Relaxed structures: Fm-3m NaF(100) on Pca21 ZrO2(100)

5 cells of NaF(100) on 2 of ZrO2(100), with [01-3] along [011]; the film is strained by +0.1% and −0.4% in the plane and +0.3% along its normal. The learned potential PET-MAD placed the film on the substrate, for up to three pairs of terminations. DFT then relaxed up to 6 Å on each side of the interface, with the rest of the substrate held and the rest of the film rigid, and the same atoms of each slab alone.

The interface (40 F, 40 Na, 56 O and 28 Zr atoms), relaxed in r2SCAN+rVV10:
164
Lattice="5.0641 5.0854 0 -5.0641 5.0854 0 0 0 50.4" pbc="T T F"
O 0.026 3.837 7.212
O 0.026 8.922 7.212
O -2.555 6.23 7.394
O 2.509 6.23 7.394
Zr 1.216 2.555 8.161
Zr 1.216 7.64 8.161
Zr -1.234 5.036 8.317
Zr 3.831 5.036 8.317
O -2.325 3.485 9.016
O 2.74 3.485 9.016
O 0.097 1.267 9.273
O 0.097 6.352 9.273
O 0.111 3.8 9.81
O 0.111 8.885 9.81
O -2.299 5.948 10.139
O 2.765 5.948 10.139
Zr -1.213 2.543 10.758
Zr -1.213 7.628 10.758
Zr -3.875 5.065 11.046
Zr 1.19 5.065 11.046
O -2.859 3.311 11.641
O 2.206 3.311 11.641
O -0.178 1.264 12.059
O -0.178 6.349 12.059
O -0.184 3.803 12.381
O -0.184 8.888 12.381
O -2.889 5.795 12.852
O 2.175 5.795 12.852
Zr 1.179 2.551 13.388
Zr 1.179 7.636 13.388
Zr -1.179 5.094 13.712
Zr 3.885 5.094 13.712
O -2.175 3.252 14.248
O 2.889 3.252 14.248
O 0.195 1.272 14.776
O 0.195 6.357 14.776
O 0.195 3.814 14.96
O 0.195 8.9 14.96
O -2.175 5.795 15.488
O 2.889 5.795 15.488
Zr -1.179 2.551 16.024
Zr -1.179 7.636 16.024
Zr -3.885 5.094 16.348
Zr 1.179 5.094 16.348
O -2.889 3.252 16.884
O 2.175 3.252 16.884
O -0.195 1.272 17.412
O -0.195 6.357 17.412
O -0.195 3.814 17.596
O -0.195 8.9 17.596
O -2.889 5.795 18.124
O 2.175 5.795 18.124
Zr 1.179 2.551 18.66
Zr 1.179 7.636 18.66
Zr -1.179 5.094 18.984
Zr 3.885 5.094 18.984
O -2.175 3.252 19.52
O 2.889 3.252 19.52
O 0.173 1.265 20.001
O 0.169 6.359 20.018
O 0.224 3.835 20.217
O 0.229 8.892 20.257
O -2.204 5.784 20.791
O 2.85 5.79 20.813
Zr -1.115 2.54 21.242
Zr -1.167 7.634 21.267
Zr -3.849 4.988 21.683
Zr 1.145 5.08 21.68
O 2.121 3.127 22.124
O -2.686 3.352 22.313
O -0.169 1.204 22.579
O -0.158 6.387 22.579
O -0.197 3.735 22.836
O -0.344 8.885 22.925
O 2.082 5.496 23.629
O -3.099 5.626 23.662
Zr 1.271 2.46 23.85
Zr -1.862 3.897 24.214
Zr 3.864 5.218 24.184
Zr -0.151 7.133 24.469
O -1.965 8.142 24.792
O -0.564 2.174 24.876
O 1.513 8.104 25.037
O -0.756 5.314 25.097
F 3.991 5.122 26.348
Na -4.012 4.209 27.047
Na 1.972 6.388 26.99
F -0.129 7.315 27.02
Na -0.041 2.33 27.129
Na 2.902 3.17 27.094
F -3.188 6.265 27.224
F 1.051 4.325 27.296
Na -1.05 5.269 27.285
F -2.011 3.263 27.352
F 3.022 3.261 29.434
F -4.151 4.267 29.42
F 2 6.306 29.425
Na -0.034 7.312 29.416
F -0.065 2.204 29.476
Na -2.082 3.266 29.518
Na 0.971 4.264 29.482
F -1.059 5.309 29.532
Na 3.989 5.286 29.521
Na -3.101 6.3 29.456
Na 2.994 3.24 31.749
F -0.042 7.327 31.749
Na -0.051 2.238 31.765
F -2.082 3.254 31.776
Na -4.107 4.271 31.751
F 0.971 4.266 31.764
Na -1.06 5.295 31.775
F 3.994 5.286 31.77
F -3.096 6.302 31.758
Na 1.969 6.305 31.753
F -0.051 2.236 34.053
Na -2.077 3.253 34.053
F 2.987 3.253 34.053
F -4.103 4.27 34.053
Na 0.962 4.27 34.053
F -1.064 5.287 34.053
Na 4 5.287 34.053
Na -3.09 6.304 34.053
F 1.974 6.304 34.053
Na -0.051 7.322 34.053
Na -0.051 2.236 36.333
F -2.077 3.253 36.333
Na 2.987 3.253 36.333
Na -4.103 4.27 36.333
F 0.962 4.27 36.333
Na -1.064 5.287 36.333
F 4 5.287 36.333
F -3.09 6.304 36.333
Na 1.974 6.304 36.333
F -0.051 7.322 36.333
F -0.051 2.236 38.613
Na -2.077 3.253 38.613
F 2.987 3.253 38.613
F -4.103 4.27 38.613
Na 0.962 4.27 38.613
F -1.064 5.287 38.613
Na 4 5.287 38.613
Na -3.09 6.304 38.613
F 1.974 6.304 38.613
Na -0.051 7.322 38.613
Na -0.057 2.24 40.909
F -2.083 3.257 40.902
Na 2.982 3.257 40.909
Na -4.108 4.274 40.909
F 0.955 4.274 40.902
Na -1.07 5.291 40.909
F 3.994 5.291 40.902
F -3.096 6.308 40.902
Na 1.969 6.308 40.909
F -0.058 7.325 40.902
F -0.052 2.235 43.22
Na -2.076 3.251 43.185
F 2.987 3.252 43.22
F -4.103 4.269 43.22
Na 0.962 4.268 43.185
F -1.064 5.286 43.22
Na 4.001 5.285 43.185
Na -3.089 6.302 43.185
F 1.974 6.303 43.22
Na -0.051 7.32 43.185

The strained slab of Fm-3m NaF(100) alone (40 F and 40 Na atoms), relaxed in r2SCAN+rVV10:
80
Lattice="5.0641 5.0854 0 -5.0641 5.0854 0 0 0 30.24" pbc="T T F"
Na -0.049 2.238 7.119
F -2.075 3.255 7.103
Na 2.99 3.256 7.119
Na -4.103 4.272 7.119
F 0.964 4.273 7.103
Na -1.063 5.289 7.123
F 4.002 5.289 7.103
F -3.088 6.307 7.104
Na 1.977 6.306 7.119
F -0.05 7.324 7.103
F -0.05 2.24 9.405
Na -2.076 3.256 9.402
F 2.989 3.256 9.405
F -4.101 4.274 9.405
Na 0.964 4.273 9.401
F -1.062 5.29 9.405
Na 4.002 5.29 9.403
Na -3.089 6.307 9.401
F 1.976 6.308 9.405
Na -0.049 7.324 9.4
Na -0.049 2.24 11.697
F -2.075 3.257 11.696
Na 2.989 3.256 11.696
Na -4.101 4.274 11.696
F 0.964 4.274 11.696
Na -1.062 5.291 11.697
F 4.002 5.291 11.696
F -3.088 6.308 11.696
Na 1.976 6.308 11.696
F -0.049 7.325 11.695
F -0.049 2.24 13.987
Na -2.074 3.257 13.987
F 2.99 3.257 13.987
F -4.1 4.275 13.987
Na 0.964 4.275 13.987
F -1.062 5.292 13.987
Na 4.003 5.292 13.987
Na -3.087 6.309 13.987
F 1.977 6.309 13.987
Na -0.049 7.326 13.987
Na -0.049 2.24 16.267
F -2.074 3.257 16.267
Na 2.99 3.257 16.267
Na -4.1 4.275 16.267
F 0.964 4.275 16.267
Na -1.062 5.292 16.267
F 4.003 5.292 16.267
F -3.087 6.309 16.267
Na 1.977 6.309 16.267
F -0.049 7.326 16.267
F -0.049 2.24 18.547
Na -2.074 3.257 18.547
F 2.99 3.257 18.547
F -4.1 4.275 18.547
Na 0.964 4.275 18.547
F -1.062 5.292 18.547
Na 4.003 5.292 18.547
Na -3.087 6.309 18.547
F 1.977 6.309 18.547
Na -0.049 7.326 18.547
Na -0.054 2.244 20.843
F -2.081 3.261 20.836
Na 2.984 3.261 20.843
Na -4.106 4.278 20.843
F 0.958 4.278 20.836
Na -1.067 5.295 20.843
F 3.996 5.295 20.836
F -3.094 6.312 20.836
Na 1.972 6.312 20.843
F -0.055 7.329 20.836
Na -2.074 3.255 23.119
Na 0.965 4.272 23.119
Na 4.003 5.29 23.119
Na -3.087 6.307 23.119
Na -0.048 7.324 23.119
F -0.049 2.239 23.154
F 2.989 3.256 23.154
F -4.1 4.273 23.154
F -1.062 5.29 23.154
F 1.977 6.307 23.154
